Relaxed surfaces of Ge3W5 (P4mm)

Miller indices refer to the conventional cell with roughly a = 3.2 Å, c = 11.8 Å. A slab's termination, or an adsorbate's site, needn't be the most stable one. Unless it was free, the lattice is the bulk crystal's, which may come from another functional.

A (001) slab (3 Ge and 5 W atoms), relaxed in r2SCAN with the first 4 atoms held:
8
Lattice="3.2541 0 0 0 3.2541 0 0 0 24.7701" pbc="T T F"
W 0 0 10.246
Ge 1.627 1.627 11.637
W 0 0 13.042
W 1.627 1.627 14.52
Ge 0 0 7.41
W 1.627 1.627 8.786
W 0 0 16.039
Ge 1.627 1.627 17.32

A (111) slab (15 Ge and 25 W atoms), relaxed in r2SCAN with the first 16 atoms held:
40
Lattice="4.602 0 0 2.301 11.8384 0 0 0 25.7179" pbc="T T F"
W 2.301 5.04 10.729
W 4.602 6.49 11.017
W 2.301 8.083 11.332
Ge 4.602 9.316 11.577
Ge 2.301 10.868 11.884
W 2.301 0.313 12.139
W 4.602 1.851 12.443
Ge 2.301 3.216 12.714
W 4.602 4.593 12.987
W 2.301 6.043 13.274
W 4.602 7.636 13.589
Ge 2.301 8.868 13.834
Ge 4.602 10.421 14.141
W 2.301 11.705 14.396
W 2.301 1.403 14.7
Ge 4.602 2.768 14.971
Ge 4.602 0.535 6.966
W 2.301 1.486 7.793
Ge 2.301 4.283 7.775
W 4.602 2.859 8.077
W 4.602 5.518 8.577
W 2.301 6.867 8.855
Ge 2.301 9.579 9.03
W 4.602 8.322 9.203
Ge 4.602 11.201 9.358
W 4.602 0.866 9.923
W 2.301 2.246 10.212
Ge 4.602 3.692 10.515
W 2.301 4.119 15.24
W 4.602 5.59 15.497
W 2.301 7.209 15.897
Ge 4.602 8.507 16.216
W 4.602 11.421 16.527
Ge 2.301 10.031 16.722
W 4.602 0.889 16.836
W 4.602 3.641 17.361
Ge 2.301 2.178 17.603
W 2.301 4.996 17.64
W 4.602 6.489 17.908
Ge 2.301 7.375 18.703

A (110) slab (15 Ge and 25 W atoms), relaxed in r2SCAN:
40
Lattice="4.602 0 0 0 11.6126 0 0 0 23.944" pbc="T T F"
Ge 2.301 4.218 6.952
Ge 2.301 9.646 7.047
Ge 0 0.145 7.13
W 2.301 1.47 7.508
W 0 2.821 7.491
W 0 5.579 7.504
W 2.301 6.978 7.481
W 0 8.469 7.543
Ge 2.301 11.477 9.549
W 2.301 5.592 9.639
Ge 0 10.031 9.589
W 0 1.286 9.699
W 2.301 2.773 9.68
Ge 0 4.198 9.717
W 0 7.087 9.713
W 2.301 8.726 9.655
W 2.301 1.217 11.972
W 0 2.768 11.972
Ge 2.301 4.207 11.972
W 0 5.602 11.972
W 2.301 7.112 11.972
W 0 8.758 11.972
Ge 2.301 9.994 11.972
Ge 0 11.513 11.972
W 0 1.286 14.245
Ge 0 4.198 14.227
W 0 7.087 14.231
W 2.301 2.773 14.264
W 2.301 5.592 14.305
W 2.301 8.726 14.289
Ge 0 10.031 14.355
Ge 2.301 11.477 14.395
W 2.301 1.47 16.436
W 0 5.579 16.44
W 0 8.469 16.401
W 0 2.821 16.453
W 2.301 6.978 16.463
Ge 0 0.145 16.814
Ge 2.301 9.646 16.897
Ge 2.301 4.218 16.992

A (112) slab (15 Ge and 25 W atoms), relaxed in r2SCAN with the first 20 atoms held:
40
Lattice="4.602 0 0 0 12.4912 0 0 0 26.9918" pbc="T T F"
Ge 0 3.048 11.081
Ge 2.301 9.253 11.065
W 2.301 4.353 11.599
Ge 0 10.724 11.648
W 0 5.727 12.143
W 2.301 11.941 12.13
W 0 0.906 12.708
W 2.301 7.236 12.741
Ge 2.301 2.2 13.22
Ge 0 8.405 13.204
W 0 3.505 13.738
Ge 2.301 9.876 13.787
W 2.301 4.879 14.282
W 0 11.093 14.27
W 2.301 0.059 14.847
W 0 6.389 14.88
Ge 2.301 7.557 15.344
Ge 0 1.352 15.36
W 2.301 2.657 15.877
Ge 0 9.028 15.927
Ge 0 0.748 6.943
W 2.301 1.432 8.021
W 0 2.734 8.568
Ge 2.301 4.205 8.569
Ge 2.301 11.712 9.378
W 0 5.279 9.572
W 0 0.476 10.081
W 2.301 6.571 10.108
W 2.301 1.736 10.57
W 0 7.905 10.731
W 2.301 10.416 16.293
W 0 4.022 16.402
W 0 11.624 16.83
W 2.301 5.453 17.004
Ge 0 6.584 17.578
Ge 2.301 0.204 17.863
W 0 1.677 17.868
W 2.301 2.945 18.402
W 0 4.333 18.95
Ge 2.301 5.043 19.905

A (104) slab (15 Ge and 25 W atoms), relaxed in r2SCAN with the first 8 atoms held:
40
Lattice="3.2541 0 0 0 17.4436 0 0 0 23.5594" pbc="T T F"
W 0 1.296 11.709
W 1.627 3.494 11.729
Ge 1.627 7.84 11.711
W 1.627 12.193 11.703
Ge 1.627 16.591 11.744
Ge 0 10.107 11.809
W 0 14.45 11.789
W 0 5.789 11.857
Ge 1.627 4.137 7.178
Ge 0 15.208 7.303
Ge 1.627 12.579 7.358
W 0 2.004 7.506
W 0 6.226 7.455
W 1.627 8.323 7.51
W 0 10.504 7.652
W 1.627 17.293 7.659
W 1.627 14.521 9.344
W 0 3.666 9.524
Ge 1.627 1.546 9.637
W 1.627 5.895 9.559
Ge 1.627 10.269 9.626
Ge 0 12.512 9.571
W 0 8.191 9.707
W 0 16.719 9.662
W 1.627 1.022 13.913
Ge 1.627 5.346 13.914
Ge 0 7.637 13.909
W 1.627 9.762 13.876
W 0 11.992 13.91
Ge 1.627 14.073 13.874
W 0 16.186 13.88
W 0 3.31 14.119
W 1.627 7.436 15.895
W 0 13.641 15.936
W 0 0.63 16.04
W 0 9.549 16.03
W 1.627 15.967 15.955
Ge 0 5.308 16.11
Ge 1.627 2.684 16.16
Ge 1.627 11.614 16.438

A (322) slab (36 Ge and 60 W atoms), relaxed in r2SCAN with the first 36 atoms held:
96
Lattice="11.7328 0 0 -2.7076 11.7521 0 0 0 25.4557" pbc="T T F"
W 3.61 9.541 10.937
W 10.83 3.575 10.951
W 1.354 5.249 11.148
W 5.866 11.159 11.142
Ge 10.83 0.77 11.387
W 3.61 6.779 11.367
Ge 1.354 2.403 11.59
Ge 5.866 8.236 11.597
W 3.61 3.714 11.843
W 8.123 9.68 11.829
W 5.866 5.387 12.04
W -1.354 11.298 12.034
Ge 3.61 0.908 12.279
W 8.123 6.917 12.258
Ge 5.866 2.541 12.482
Ge -1.354 8.374 12.489
W 8.123 3.853 12.735
W 0.903 9.819 12.721
W 10.379 5.526 12.931
W 3.159 11.436 12.926
Ge 8.123 1.047 13.171
W 0.903 7.056 13.15
Ge 10.379 2.68 13.374
Ge 3.159 8.513 13.38
W 0.903 3.991 13.627
W 5.415 9.957 13.613
W 3.159 5.665 13.823
W 7.671 11.575 13.818
W 5.415 7.195 14.042
Ge 0.903 1.186 14.063
Ge 3.159 2.819 14.266
Ge 7.671 8.652 14.272
W 5.415 4.13 14.518
W -1.805 10.096 14.505
W 7.671 5.803 14.715
W 0.451 11.714 14.71
Ge 1.755 11.459 7.428
W 9.063 8.921 7.565
Ge -0.387 7.484 7.652
Ge 6.731 1.794 7.817
W 6.893 4.605 7.796
W -0.518 10.231 7.774
W 8.931 6.212 7.99
W 1.747 9.049 8.415
Ge 8.978 0.313 8.538
W 8.962 3.282 8.455
Ge -0.367 2.196 8.611
W -0.534 4.884 8.561
Ge 4.122 7.763 8.559
W 3.973 10.622 8.633
W 1.79 6.311 8.799
W 6.279 9.41 9.189
W 1.781 3.525 9.303
Ge 1.786 0.544 9.395
W 8.548 10.747 9.424
Ge 4.034 2.282 9.503
W 4.083 5.049 9.472
W 6.316 6.506 9.468
Ge 8.502 7.972 9.841
W 6.325 3.454 10.065
W -0.911 9.366 10.066
W 8.573 5.088 10.319
W 1.36 10.924 10.315
Ge 6.243 0.706 10.407
W -0.897 6.598 10.441
Ge 8.583 2.155 10.704
Ge 1.343 8.053 10.752
Ge 5.392 1.408 15.012
W 9.915 7.389 14.978
Ge 0.511 8.743 15.129
Ge 7.731 2.867 15.211
W 9.942 4.279 15.43
W 0.421 5.949 15.447
W 2.761 10.163 15.439
W 4.945 11.736 15.554
W 7.234 10.449 16.14
Ge 0.487 3.019 16.181
W 2.692 4.618 16.212
W 0.475 0.072 16.358
W 5 6.145 16.37
W 2.53 7.364 16.447
Ge 4.924 8.914 16.406
Ge 9.873 1.419 16.473
W 7.264 7.622 16.593
W 7.284 4.686 16.995
W -0.018 10.467 17.003
Ge 2.717 1.351 17.069
W 4.979 0.109 17.225
Ge 4.871 3.649 17.214
W 9.527 6.26 17.251
Ge 9.402 9.128 17.291
W 0.101 7.721 17.496
Ge 6.848 1.919 17.643
W 0.17 5.137 17.766
Ge 9.575 3.722 18.106
Ge 2.143 9.441 18.13

A (212) slab (24 Ge and 40 W atoms), relaxed in r2SCAN with the first 23 atoms held:
64
Lattice="7.2764 0 0 1.4553 11.9718 0 0 0 26.055" pbc="T T F"
Ge 0.728 2.848 11.227
Ge 5.093 8.792 11.237
W 2.911 4.244 11.627
W 7.276 10.319 11.605
W 0.728 0.044 11.93
W 5.093 5.996 11.938
Ge 2.911 1.49 12.317
W 7.276 7.607 12.284
Ge 5.093 3.202 12.638
Ge 2.183 9.146 12.649
W 7.276 4.598 13.039
W 4.366 10.672 13.016
W 5.093 0.398 13.341
W 2.183 6.35 13.35
Ge 7.276 1.844 13.729
W 4.366 7.961 13.696
Ge 2.183 3.556 14.05
Ge 6.549 9.5 14.061
W 1.455 11.026 14.428
W 4.366 4.952 14.45
W 2.183 0.751 14.753
W 6.549 6.704 14.761
W 1.455 8.315 15.108
W 1.497 9.265 7.573
Ge 5.939 11.806 7.568
W 6.646 4.87 7.886
W 3.553 10.643 7.911
Ge 3.72 7.877 8.074
Ge 6.544 2.095 8.204
W 1.321 6.542 8.221
W 5.689 9.62 8.945
W 1.372 3.708 8.952
W 7.977 11.206 9.136
W 3.579 5.335 9.191
Ge 1.457 0.853 9.255
W 5.85 6.803 9.307
Ge 3.672 2.588 9.543
Ge 7.942 8.46 9.835
W 5.835 3.94 10.223
W 2.915 9.966 10.237
W 5.089 11.715 10.509
W 0.727 5.647 10.588
Ge 5.813 1.188 10.816
W 2.939 7.207 10.837
Ge 4.339 2.259 15.139
Ge 3.661 9.853 15.433
Ge 6.571 3.869 15.544
W 1.48 5.273 15.906
W 5.869 11.34 15.874
W 3.641 7.032 16.03
W 6.53 1.037 16.121
Ge 1.413 2.534 16.971
W 5.608 8.673 16.996
Ge 3.674 4.311 17.051
Ge 7.975 10.225 17.142
W 2.912 11.802 17.057
W 5.89 5.82 17.173
W 3.703 1.255 17.433
W 8.05 7.462 17.411
W 3.073 9.017 17.808
Ge 5.676 2.886 18.016
W 3.063 6.505 18.397
Ge 4.934 10.861 18.489
Ge 0.767 5.092 18.573

A (105) slab (18 Ge and 30 W atoms), relaxed in r2SCAN with the first 19 atoms held:
48
Lattice="3.2541 0 0 0 19.9895 0 0 0 25.7396" pbc="T T F"
W 0 10.349 10.73
Ge 1.627 12.404 10.808
Ge 0 14.647 11.151
W 1.627 16.732 11.271
W 0 18.967 11.601
Ge 1.627 1.11 11.789
W 0 3.25 11.986
W 1.627 5.433 12.244
W 0 7.7 12.621
Ge 1.627 9.755 12.698
Ge 0 11.999 13.041
W 1.627 14.083 13.161
W 0 16.318 13.492
Ge 1.627 18.451 13.679
W 0 0.601 13.877
W 1.627 2.784 14.135
W 0 5.052 14.511
Ge 1.627 7.106 14.589
Ge 0 9.35 14.932
Ge 0 0.167 7.356
W 1.627 2.286 7.729
Ge 1.627 6.596 7.801
W 0 4.424 7.872
W 0 8.66 8.271
W 1.627 10.728 8.536
W 0 12.885 8.921
Ge 1.627 15.007 8.974
Ge 0 17.395 9.175
W 1.627 19.491 9.459
W 0 1.689 9.659
Ge 1.627 3.836 9.94
W 0 5.911 10.076
W 1.627 8.088 10.342
W 1.627 11.448 15.068
W 0 13.65 15.361
Ge 1.627 15.724 15.525
W 0 17.812 15.783
W 1.627 0.071 16.035
W 0 2.281 16.363
Ge 1.627 4.343 16.496
Ge 0 6.812 16.777
W 1.627 8.952 16.861
W 0 11.037 17.212
W 0 15.077 17.523
W 1.627 17.439 17.804
Ge 1.627 13.032 17.851
W 0 19.508 18.152
Ge 1.627 1.544 18.353

A (207) slab (27 Ge and 45 W atoms), relaxed in r2SCAN with the first 28 atoms held:
72
Lattice="3.2541 0 0 0 32.5312 0 0 0 24.9129" pbc="T T F"
Ge 0 23.362 10.52
Ge 1.627 21.093 10.573
W 1.627 16.758 10.88
W 0 19.056 10.855
W 0 14.563 11.006
Ge 1.627 12.421 11.185
W 1.627 8.031 11.436
W 0 10.289 11.372
Ge 1.627 3.688 11.735
Ge 0 5.957 11.681
W 0 1.651 12.016
W 1.627 31.884 12.041
W 0 29.689 12.168
Ge 1.627 27.548 12.346
W 0 25.415 12.534
W 1.627 23.157 12.598
Ge 0 21.083 12.843
Ge 1.627 18.814 12.896
W 1.627 14.479 13.203
W 0 16.778 13.178
W 0 12.285 13.329
Ge 1.627 10.143 13.508
W 0 8.01 13.695
W 1.627 5.752 13.759
Ge 0 3.678 14.005
Ge 1.627 1.409 14.058
W 0 31.904 14.34
W 1.627 29.606 14.365
Ge 1.627 32.214 7.448
W 1.627 3.918 7.517
W 0 5.895 7.502
W 0 1.773 7.622
W 0 30.125 7.912
Ge 0 25.885 8.017
W 1.627 27.992 8.222
Ge 1.627 23.271 8.266
Ge 1.627 14.82 8.603
W 1.627 19.016 8.645
W 0 21.211 8.624
W 0 16.922 8.749
Ge 0 8.383 9.03
W 0 12.742 9.113
W 1.627 10.508 9.375
Ge 1.627 6.116 9.475
W 1.627 1.626 9.711
W 0 3.939 9.729
W 0 31.908 9.819
W 1.627 25.338 10.096
Ge 1.627 29.813 10.079
W 0 27.544 10.268
W 0 27.309 14.498
Ge 1.627 25.19 14.641
W 0 23.104 14.837
W 1.627 20.857 14.939
Ge 0 18.735 15.112
Ge 1.627 16.485 15.263
W 1.627 12.128 15.446
W 0 14.472 15.44
W 0 9.795 15.569
W 0 5.719 15.945
W 1.627 3.601 15.974
Ge 1.627 7.803 16.227
Ge 0 1.461 16.263
W 0 29.358 16.501
Ge 1.627 31.43 16.464
W 1.627 27.238 16.577
W 0 24.894 16.725
W 1.627 18.623 17.106
W 0 20.744 17.087
Ge 1.627 22.865 17.328
Ge 0 16.403 17.423
Ge 1.627 13.737 17.484

A (213) slab (24 Ge and 40 W atoms), relaxed in r2SCAN with the first 24 atoms held:
64
Lattice="7.2764 0 0 -1.4553 12.4062 0 0 0 25.4766" pbc="T T F"
Ge 2.911 2.121 10.823
Ge 5.093 3.858 10.947
W 0 5.291 11.186
W 2.183 7.066 11.296
W 4.366 8.706 11.457
Ge -0.728 10.277 11.644
W 1.455 11.835 11.835
W 5.093 1.152 11.965
Ge 0 2.633 12.185
Ge 2.183 4.37 12.309
W 4.366 5.803 12.548
W -0.728 7.579 12.658
W 1.455 9.218 12.819
Ge 3.638 10.789 13.006
W 5.821 12.347 13.197
W 2.183 1.664 13.327
Ge 4.366 3.145 13.547
Ge 6.549 4.883 13.671
W 1.455 6.315 13.91
W 3.638 8.091 14.02
W 5.821 9.731 14.181
Ge 0.728 11.301 14.368
W 4.366 0.453 14.559
W 6.549 2.176 14.689
Ge 0.826 8.507 7.373
W 5.678 6.881 7.666
Ge 1.363 0.928 8.007
W 2.783 10.246 7.98
Ge 5.244 9.349 8.098
W 5.039 11.86 8.122
Ge 3.716 2.712 8.253
W 5.725 4.462 8.549
W 0.734 6.176 8.748
W 3.155 7.673 8.651
Ge 0.835 3.518 8.893
W 0.002 10.829 9.078
Ge 5.916 1.669 9.301
W 3.605 0.074 9.35
W 2.893 4.857 9.819
W -0.13 8.252 10.019
W 5.085 6.511 10.081
Ge 2.167 9.624 10.288
W 4.332 11.293 10.421
W 0.701 0.545 10.724
Ge 1.451 3.719 14.874
Ge 3.654 5.382 15.103
W 5.843 6.776 15.315
W 0.781 8.562 15.314
W 2.973 10.312 15.571
W 1.34 0.969 15.997
W 3.609 2.608 16.002
Ge 5.723 4.223 16.6
Ge 0.744 5.878 16.57
W 2.975 7.445 16.633
W 5.219 9.081 16.605
W 0.289 10.693 16.849
Ge 5.131 11.619 16.944
W 5.903 1.586 17.059
W 0.743 3.112 17.197
Ge 3.592 0.2 17.349
Ge 2.851 4.723 17.655
W 0.208 8.104 17.725
W 2.34 9.647 17.909
Ge 5.161 6.849 18.022

A (103) slab (15 Ge and 25 W atoms), relaxed in r2SCAN with the first 15 atoms held:
40
Lattice="3.2541 0 0 0 15.1709 0 0 0 26.9672" pbc="T T F"
W 0 8.937 11.484
W 1.627 6.691 11.721
Ge 0 4.642 12.125
Ge 1.627 2.383 12.352
W 0 0.374 12.788
W 1.627 13.256 12.989
W 0 11.077 13.283
Ge 1.627 8.955 13.625
W 0 6.843 13.975
W 1.627 4.597 14.212
Ge 0 2.548 14.615
Ge 1.627 0.289 14.843
W 0 13.451 15.279
W 1.627 11.162 15.48
W 0 8.983 15.774
Ge 1.627 6.708 7.439
W 0 4.573 7.965
W 1.627 2.358 8.123
W 0 0.258 8.348
Ge 1.627 13.268 8.392
W 0 11.158 9.034
W 1.627 8.955 9.385
Ge 0 6.847 9.556
Ge 1.627 4.582 9.945
W 0 2.5 10.308
W 1.627 0.187 10.482
W 0 13.155 10.769
Ge 1.627 11.085 11.144
Ge 1.627 6.843 16.083
W 0 4.741 16.456
W 1.627 2.5 16.711
Ge 0 0.374 17.054
Ge 1.627 13.268 17.413
W 1.627 9.085 17.803
W 0 11.255 17.751
W 0 6.652 18.163
W 0 2.573 18.859
W 1.627 0.466 19.043
Ge 1.627 4.703 18.964
Ge 0 13.474 19.558
